Relaxed structures from a DFT study of OSiO adsorbed on Si-terminated tetragonal WSi2(112)

They can include metastable forms and reference structures, such as a clean host or a free molecule. Learned potentials proposed many of the starting structures, and made any amorphous part.

A slab (O2Si61W24), relaxed in rev-vdW-DF2 with the first 48 atoms held:
87
Lattice="12.8777 0 0 -3.2607 9.6582 0 0 0 25" pbc="T T F"
Si 3.079 3.092 6
Si 9.518 3.092 6
Si -0.154 6.311 6
Si 6.285 6.311 6
Si 3.051 9.531 6
Si 9.49 9.531 6
Si 5.51 2.3 6.67
Si 11.949 2.3 6.67
Si 2.276 5.519 6.67
Si 8.715 5.519 6.67
Si -0.957 8.739 6.67
Si 5.482 8.739 6.67
W 1.479 1.485 7.322
W 7.918 1.485 7.322
W 4.685 4.705 7.322
W 11.124 4.705 7.322
W 1.451 7.924 7.322
W 7.89 7.924 7.322
Si 3.887 0.671 7.973
Si 10.326 0.671 7.973
Si 0.654 3.89 7.973
Si 7.093 3.89 7.973
Si 3.86 7.109 7.973
Si 10.299 7.109 7.973
Si 3.085 3.098 8.643
Si 9.524 3.098 8.643
Si -0.148 6.317 8.643
Si 6.29 6.317 8.643
Si 3.057 9.537 8.643
Si 9.496 9.537 8.643
W 5.493 2.283 9.294
W 11.932 2.283 9.294
W 2.26 5.503 9.294
W 8.699 5.503 9.294
W -0.973 8.722 9.294
W 5.465 8.722 9.294
Si 1.462 1.468 9.946
Si 7.901 1.468 9.946
Si 4.668 4.688 9.946
Si 11.107 4.688 9.946
Si 1.435 7.907 9.946
Si 7.874 7.907 9.946
Si 3.893 0.676 10.616
Si 10.332 0.676 10.616
Si 0.66 3.896 10.616
Si 7.099 3.896 10.616
Si 3.866 7.115 10.616
Si 10.304 7.115 10.616
W 3.074 3.078 11.302
W 9.51 3.094 11.278
W -0.163 6.308 11.273
W 6.288 6.31 11.279
W 3.058 9.527 11.278
W 9.484 9.529 11.284
Si 5.491 2.337 11.929
Si 11.938 2.296 11.887
Si 2.296 5.507 11.881
Si 8.711 5.522 11.882
Si -0.958 8.714 11.871
Si 5.47 8.735 11.878
Si 1.442 1.492 12.712
Si 7.928 1.469 12.668
Si 11.087 4.693 12.748
Si 7.866 7.893 12.74
Si 1.396 7.905 12.755
Si 4.645 4.648 12.881
W 3.927 0.682 13.102
W 10.345 0.712 13.188
W 0.658 3.927 13.166
W 7.134 3.918 13.218
W 3.895 7.144 13.184
W 10.329 7.151 13.222
Si 9.472 3.077 13.899
Si -0.222 6.319 13.9
Si 6.267 6.266 13.893
Si 3.041 9.475 13.866
Si 9.417 9.559 13.876
Si 2.983 3.179 13.957
Si 11.834 2.559 14.402
Si 8.763 5.591 14.372
Si 2.121 5.808 14.379
Si 5.685 8.653 14.384
Si -1.15 9.191 14.486
Si 5.95 2.076 14.573
Si 3.688 1.227 15.411
O 2.522 0.231 16.065
O 5.049 1.872 16.09

A slab (O2Si61W24), relaxed in rev-vdW-DF2 with the first 48 atoms held:
87
Lattice="12.8777 0 0 -3.2607 9.6582 0 0 0 25" pbc="T T F"
Si 3.079 3.092 6
Si 9.518 3.092 6
Si -0.154 6.311 6
Si 6.285 6.311 6
Si 3.051 9.531 6
Si 9.49 9.531 6
Si 5.51 2.3 6.67
Si 11.949 2.3 6.67
Si 2.276 5.519 6.67
Si 8.715 5.519 6.67
Si -0.957 8.739 6.67
Si 5.482 8.739 6.67
W 1.479 1.485 7.322
W 7.918 1.485 7.322
W 4.685 4.705 7.322
W 11.124 4.705 7.322
W 1.451 7.924 7.322
W 7.89 7.924 7.322
Si 3.887 0.671 7.973
Si 10.326 0.671 7.973
Si 0.654 3.89 7.973
Si 7.093 3.89 7.973
Si 3.86 7.109 7.973
Si 10.299 7.109 7.973
Si 3.085 3.098 8.643
Si 9.524 3.098 8.643
Si -0.148 6.317 8.643
Si 6.29 6.317 8.643
Si 3.057 9.537 8.643
Si 9.496 9.537 8.643
W 5.493 2.283 9.294
W 11.932 2.283 9.294
W 2.26 5.503 9.294
W 8.699 5.503 9.294
W -0.973 8.722 9.294
W 5.465 8.722 9.294
Si 1.462 1.468 9.946
Si 7.901 1.468 9.946
Si 4.668 4.688 9.946
Si 11.107 4.688 9.946
Si 1.435 7.907 9.946
Si 7.874 7.907 9.946
Si 3.893 0.676 10.616
Si 10.332 0.676 10.616
Si 0.66 3.896 10.616
Si 7.099 3.896 10.616
Si 3.866 7.115 10.616
Si 10.304 7.115 10.616
W 3.076 3.088 11.276
W 9.517 3.082 11.27
W -0.155 6.303 11.283
W 6.281 6.314 11.288
W 3.042 9.525 11.28
W 9.489 9.528 11.286
Si 5.502 2.3 11.881
Si 11.95 2.311 11.914
Si 2.268 5.516 11.886
Si 8.717 5.512 11.88
Si -0.965 8.731 11.882
Si 5.46 8.739 11.865
Si 1.5 1.48 12.687
Si 7.877 7.879 12.739
Si 7.882 1.441 12.754
Si 4.668 4.669 12.767
Si 11.12 4.661 12.765
Si 1.443 7.884 12.755
W 3.914 0.706 13.183
W 10.345 0.701 13.151
W 0.69 3.91 13.22
W 7.123 3.924 13.181
W 3.884 7.147 13.205
W 10.329 7.136 13.188
Si 3.088 3.035 13.904
Si 9.522 3.06 13.854
Si -0.158 6.231 13.909
Si 6.303 6.253 13.895
Si 3.06 9.493 13.902
Si 9.529 9.475 13.861
Si 5.718 2.216 14.389
Si 2.508 5.415 14.367
Si 8.959 5.405 14.394
Si -0.653 8.582 14.379
Si 5.747 8.558 14.46
Si -0.522 2.087 14.585
Si 10.42 0.659 15.502
O 6.192 9.122 16.102
O 11.554 1.633 16.169

A slab (O2Si61W24), relaxed in rev-vdW-DF2 with the first 48 atoms held:
87
Lattice="12.8777 0 0 -3.2607 9.6582 0 0 0 25" pbc="T T F"
Si 3.079 3.092 6
Si 9.518 3.092 6
Si -0.154 6.311 6
Si 6.285 6.311 6
Si 3.051 9.531 6
Si 9.49 9.531 6
Si 5.51 2.3 6.67
Si 11.949 2.3 6.67
Si 2.276 5.519 6.67
Si 8.715 5.519 6.67
Si -0.957 8.739 6.67
Si 5.482 8.739 6.67
W 1.479 1.485 7.322
W 7.918 1.485 7.322
W 4.685 4.705 7.322
W 11.124 4.705 7.322
W 1.451 7.924 7.322
W 7.89 7.924 7.322
Si 3.887 0.671 7.973
Si 10.326 0.671 7.973
Si 0.654 3.89 7.973
Si 7.093 3.89 7.973
Si 3.86 7.109 7.973
Si 10.299 7.109 7.973
Si 3.085 3.098 8.643
Si 9.524 3.098 8.643
Si -0.148 6.317 8.643
Si 6.29 6.317 8.643
Si 3.057 9.537 8.643
Si 9.496 9.537 8.643
W 5.493 2.283 9.294
W 11.932 2.283 9.294
W 2.26 5.503 9.294
W 8.699 5.503 9.294
W -0.973 8.722 9.294
W 5.465 8.722 9.294
Si 1.462 1.468 9.946
Si 7.901 1.468 9.946
Si 4.668 4.688 9.946
Si 11.107 4.688 9.946
Si 1.435 7.907 9.946
Si 7.874 7.907 9.946
Si 3.893 0.676 10.616
Si 10.332 0.676 10.616
Si 0.66 3.896 10.616
Si 7.099 3.896 10.616
Si 3.866 7.115 10.616
Si 10.304 7.115 10.616
W 3.061 3.095 11.26
W 9.52 3.087 11.266
W -0.155 6.309 11.257
W 6.293 6.309 11.289
W 3.053 9.536 11.3
W 9.5 9.529 11.291
Si 11.956 2.294 11.876
Si 5.426 2.357 11.851
Si 2.268 5.536 11.871
Si 8.705 5.489 11.884
Si -0.926 8.704 11.883
Si 5.445 8.712 11.989
Si 8.041 1.448 12.55
Si 1.441 1.486 12.738
Si 7.897 7.902 12.656
Si 4.661 4.639 12.845
Si 11.104 4.682 12.765
Si 1.478 7.934 12.848
W 3.837 0.718 13.196
W 10.374 0.697 13.175
W 0.68 3.916 13.168
W 7.138 3.897 13.179
W 3.89 7.097 13.177
W 10.313 7.107 13.173
Si 3.077 3.041 13.91
Si 9.489 3.061 13.889
Si -0.158 6.318 13.858
Si 6.242 6.259 13.911
Si 9.376 9.516 13.902
Si 6.146 1.612 14.043
Si 11.878 2.478 14.367
Si 2.443 5.421 14.354
Si 8.763 5.545 14.368
Si -1.283 8.965 14.429
Si 5.852 8.603 14.614
Si 3.483 9.016 14.763
Si 0.905 9.374 15.353
O -0.528 8.84 15.991
O 2.306 8.86 16.032

A slab (O2Si61W24), relaxed in rev-vdW-DF2 with the first 48 atoms held:
87
Lattice="12.8777 0 0 -3.2607 9.6582 0 0 0 25" pbc="T T F"
Si 3.079 3.092 6
Si 9.518 3.092 6
Si -0.154 6.311 6
Si 6.285 6.311 6
Si 3.051 9.531 6
Si 9.49 9.531 6
Si 5.51 2.3 6.67
Si 11.949 2.3 6.67
Si 2.276 5.519 6.67
Si 8.715 5.519 6.67
Si -0.957 8.739 6.67
Si 5.482 8.739 6.67
W 1.479 1.485 7.322
W 7.918 1.485 7.322
W 4.685 4.705 7.322
W 11.124 4.705 7.322
W 1.451 7.924 7.322
W 7.89 7.924 7.322
Si 3.887 0.671 7.973
Si 10.326 0.671 7.973
Si 0.654 3.89 7.973
Si 7.093 3.89 7.973
Si 3.86 7.109 7.973
Si 10.299 7.109 7.973
Si 3.085 3.098 8.643
Si 9.524 3.098 8.643
Si -0.148 6.317 8.643
Si 6.29 6.317 8.643
Si 3.057 9.537 8.643
Si 9.496 9.537 8.643
W 5.493 2.283 9.294
W 11.932 2.283 9.294
W 2.26 5.503 9.294
W 8.699 5.503 9.294
W -0.973 8.722 9.294
W 5.465 8.722 9.294
Si 1.462 1.468 9.946
Si 7.901 1.468 9.946
Si 4.668 4.688 9.946
Si 11.107 4.688 9.946
Si 1.435 7.907 9.946
Si 7.874 7.907 9.946
Si 3.893 0.676 10.616
Si 10.332 0.676 10.616
Si 0.66 3.896 10.616
Si 7.099 3.896 10.616
Si 3.866 7.115 10.616
Si 10.304 7.115 10.616
W 3.07 3.088 11.279
W 9.507 3.087 11.269
W -0.161 6.304 11.28
W 6.302 6.311 11.306
W 3.045 9.541 11.306
W 9.495 9.525 11.29
Si 5.5 2.302 11.884
Si 11.914 2.3 11.87
Si 2.273 5.507 11.879
Si 8.716 5.507 11.883
Si -0.982 8.733 11.89
Si 5.491 8.707 11.913
Si 7.936 7.913 12.592
Si 1.495 1.464 12.658
Si 7.882 1.517 12.674
Si 1.413 7.878 12.706
Si 11.11 4.646 12.78
Si 4.65 4.695 12.751
W 3.895 0.709 13.191
W 10.343 0.669 13.163
W 0.684 3.92 13.191
W 7.131 3.935 13.192
W 3.876 7.127 13.169
W 10.346 7.125 13.162
Si 9.542 2.997 13.907
Si 3.031 3.097 13.895
Si -0.169 6.297 13.898
Si 6.251 6.315 13.948
Si 2.863 9.482 13.912
Si -0.544 2.007 14.277
Si 9.454 9.301 14.325
Si 5.403 2.558 14.384
Si 9.008 5.35 14.364
Si 2.286 5.642 14.382
Si -0.871 8.733 14.389
Si 5.067 9.284 14.449
Si 7.198 8.411 15.039
O 8.659 8.675 15.757
O 5.809 8.82 15.91

A slab (O2Si61W24), relaxed in rev-vdW-DF2 with the first 48 atoms held:
87
Lattice="12.8777 0 0 -3.2607 9.6582 0 0 0 25" pbc="T T F"
Si 3.079 3.092 6
Si 9.518 3.092 6
Si -0.154 6.311 6
Si 6.285 6.311 6
Si 3.051 9.531 6
Si 9.49 9.531 6
Si 5.51 2.3 6.67
Si 11.949 2.3 6.67
Si 2.276 5.519 6.67
Si 8.715 5.519 6.67
Si -0.957 8.739 6.67
Si 5.482 8.739 6.67
W 1.479 1.485 7.322
W 7.918 1.485 7.322
W 4.685 4.705 7.322
W 11.124 4.705 7.322
W 1.451 7.924 7.322
W 7.89 7.924 7.322
Si 3.887 0.671 7.973
Si 10.326 0.671 7.973
Si 0.654 3.89 7.973
Si 7.093 3.89 7.973
Si 3.86 7.109 7.973
Si 10.299 7.109 7.973
Si 3.085 3.098 8.643
Si 9.524 3.098 8.643
Si -0.148 6.317 8.643
Si 6.29 6.317 8.643
Si 3.057 9.537 8.643
Si 9.496 9.537 8.643
W 5.493 2.283 9.294
W 11.932 2.283 9.294
W 2.26 5.503 9.294
W 8.699 5.503 9.294
W -0.973 8.722 9.294
W 5.465 8.722 9.294
Si 1.462 1.468 9.946
Si 7.901 1.468 9.946
Si 4.668 4.688 9.946
Si 11.107 4.688 9.946
Si 1.435 7.907 9.946
Si 7.874 7.907 9.946
Si 3.893 0.676 10.616
Si 10.332 0.676 10.616
Si 0.66 3.896 10.616
Si 7.099 3.896 10.616
Si 3.866 7.115 10.616
Si 10.304 7.115 10.616
W 9.512 3.088 11.231
W 3.081 3.088 11.263
W -0.156 6.311 11.261
W 6.287 6.309 11.279
W 3.053 9.529 11.27
W 9.482 9.533 11.272
Si 5.495 2.314 11.873
Si 11.963 2.281 11.87
Si 2.28 5.521 11.873
Si 8.7 5.528 11.874
Si -0.951 8.74 11.87
Si 5.482 8.736 11.872
Si 7.88 1.422 12.727
Si 11.105 4.681 12.722
Si 1.437 1.473 12.815
Si 4.658 4.677 12.791
Si 1.422 7.901 12.783
Si 7.899 7.882 12.782
W 3.918 0.703 13.178
W 10.357 0.715 13.194
W 0.667 3.923 13.168
W 7.131 3.922 13.191
W 3.892 7.139 13.177
W 10.335 7.122 13.173
Si 9.437 3.011 13.755
Si 3.062 3.067 13.878
Si 6.308 6.243 13.91
Si -0.169 6.306 13.88
Si 3.049 9.466 13.896
Si 9.443 9.531 13.907
Si 5.75 8.607 14.349
Si -1.011 8.866 14.347
Si 5.747 2.186 14.356
Si 2.321 5.548 14.36
Si 11.772 2.709 14.527
Si 9.169 5.321 14.536
O 11.433 3.065 16.137
O 9.529 4.983 16.146
Si 10.54 4.078 17.137
